Relaxed structures from a DFT study of the reaction Si2H5* + H* → SiH2* + SiH4(g) (elimination from an adsorbed fragment; the group's SiH3 leaves with the other site's H) at neighbouring atoms of two dimers in one row (Si-Si2H5 and Si-H) on otherwise H-covered Si(001)-2×1

They can include metastable forms and reference structures, such as a clean host or a free molecule. Learned potentials proposed many of the starting structures, and made any amorphous part.

A slab (H52Si114), relaxed in r2SCAN+rVV10 with the first 64 atoms held:
166
Lattice="15.3748 0 0 0 15.3748 0 0 0 27.5" pbc="T T F"
H 1.922 0.789 6
H 5.766 0.789 6
H 9.609 0.789 6
H 13.453 0.789 6
H 1.922 3.055 6
H 5.766 3.055 6
H 9.609 3.055 6
H 13.453 3.055 6
H 1.922 4.633 6
H 5.766 4.633 6
H 9.609 4.633 6
H 13.453 4.633 6
H 1.922 6.899 6
H 5.766 6.899 6
H 9.609 6.899 6
H 13.453 6.899 6
H 1.922 8.476 6
H 5.766 8.476 6
H 9.609 8.476 6
H 13.453 8.476 6
H 1.922 10.742 6
H 5.766 10.742 6
H 9.609 10.742 6
H 13.453 10.742 6
H 1.922 12.32 6
H 5.766 12.32 6
H 9.609 12.32 6
H 13.453 12.32 6
H 1.922 14.586 6
H 5.766 14.586 6
H 9.609 14.586 6
H 13.453 14.586 6
Si 1.922 1.922 6.968
Si 5.766 1.922 6.968
Si 9.609 1.922 6.968
Si 13.453 1.922 6.968
Si 1.922 5.766 6.968
Si 5.766 5.766 6.968
Si 9.609 5.766 6.968
Si 13.453 5.766 6.968
Si 1.922 9.609 6.968
Si 5.766 9.609 6.968
Si 9.609 9.609 6.968
Si 13.453 9.609 6.968
Si 1.922 13.453 6.968
Si 5.766 13.453 6.968
Si 9.609 13.453 6.968
Si 13.453 13.453 6.968
Si 0 1.922 8.327
Si 3.844 1.922 8.327
Si 7.687 1.922 8.327
Si 11.531 1.922 8.327
Si 0 5.766 8.327
Si 3.844 5.766 8.327
Si 7.687 5.766 8.327
Si 11.531 5.766 8.327
Si 0 9.609 8.327
Si 3.844 9.609 8.327
Si 7.687 9.609 8.327
Si 11.531 9.609 8.327
Si 0 13.453 8.327
Si 3.844 13.453 8.327
Si 7.687 13.453 8.327
Si 11.531 13.453 8.327
Si 3.876 0 9.684
Si 7.655 0 9.684
Si 11.563 0 9.685
Si 15.341 0 9.685
Si 3.876 3.843 9.684
Si 7.654 3.843 9.684
Si 11.566 3.843 9.683
Si 15.342 3.844 9.685
Si 3.876 7.687 9.683
Si 7.654 7.687 9.683
Si 11.565 7.687 9.683
Si 15.342 7.687 9.685
Si 3.876 11.531 9.684
Si 7.654 11.531 9.684
Si 11.565 11.532 9.683
Si 15.341 11.531 9.685
Si 1.922 0 10.959
Si 9.609 0 10.96
Si 1.922 3.844 10.959
Si 9.611 3.84 10.954
Si 1.922 7.687 10.959
Si 9.61 7.687 10.955
Si 1.922 11.53 10.959
Si 9.611 11.534 10.955
Si 5.765 0 11.126
Si 13.452 0 11.127
Si 5.765 3.843 11.125
Si 13.452 3.844 11.128
Si 5.764 7.687 11.124
Si 13.453 7.687 11.127
Si 5.765 11.532 11.125
Si 13.452 11.53 11.127
Si 1.922 1.922 12.274
Si 9.609 1.922 12.275
Si 1.922 5.766 12.276
Si 9.613 5.763 12.266
Si 1.922 9.609 12.276
Si 9.611 9.612 12.267
Si 1.921 13.453 12.274
Si 9.609 13.452 12.275
Si 5.765 1.922 12.528
Si 13.452 1.922 12.529
Si 5.764 5.766 12.525
Si 13.451 5.767 12.53
Si 5.763 9.609 12.525
Si 13.451 9.608 12.53
Si 5.765 13.453 12.528
Si 13.452 13.452 12.529
Si 0.109 1.922 13.768
Si 3.734 1.922 13.768
Si 7.795 1.923 13.769
Si 11.421 1.923 13.77
Si 0.109 5.766 13.769
Si 3.735 5.766 13.77
Si 7.8 5.766 13.752
Si 11.417 5.766 13.768
Si 0.109 9.609 13.769
Si 3.735 9.609 13.77
Si 7.799 9.609 13.754
Si 11.416 9.609 13.767
Si 0.109 13.452 13.768
Si 3.734 13.453 13.768
Si 7.795 13.452 13.769
Si 11.42 13.452 13.77
Si 0.718 0 14.987
Si 3.126 0 14.987
Si 8.404 0 14.988
Si 10.812 0 14.988
Si 0.718 3.844 14.988
Si 3.127 3.844 14.989
Si 8.402 3.849 14.985
Si 10.81 3.845 14.989
Si 0.718 7.687 14.988
Si 3.127 7.687 14.99
Si 8.38 7.687 14.99
Si 10.795 7.688 14.984
Si 0.718 11.531 14.988
Si 3.127 11.531 14.989
Si 8.401 11.526 14.985
Si 10.809 11.529 14.989
H 0.182 0 16.381
H 3.661 0.001 16.381
H 7.868 0 16.381
H 11.347 0 16.382
H 0.182 3.843 16.382
H 3.663 3.843 16.383
H 11.344 3.848 16.383
H 7.865 3.855 16.379
H 0.182 7.687 16.382
H 3.66 7.688 16.385
H 11.337 7.689 16.375
H 0.183 11.531 16.382
H 3.662 11.531 16.382
H 7.865 11.521 16.379
H 11.344 11.527 16.383
Si 7.391 7.667 17.121
H 6.507 6.472 17.232
H 6.536 8.877 17.278
H 9.885 6.423 18.602
H 9.867 8.834 18.69
Si 9.022 7.617 18.791
H 8.419 7.562 20.147
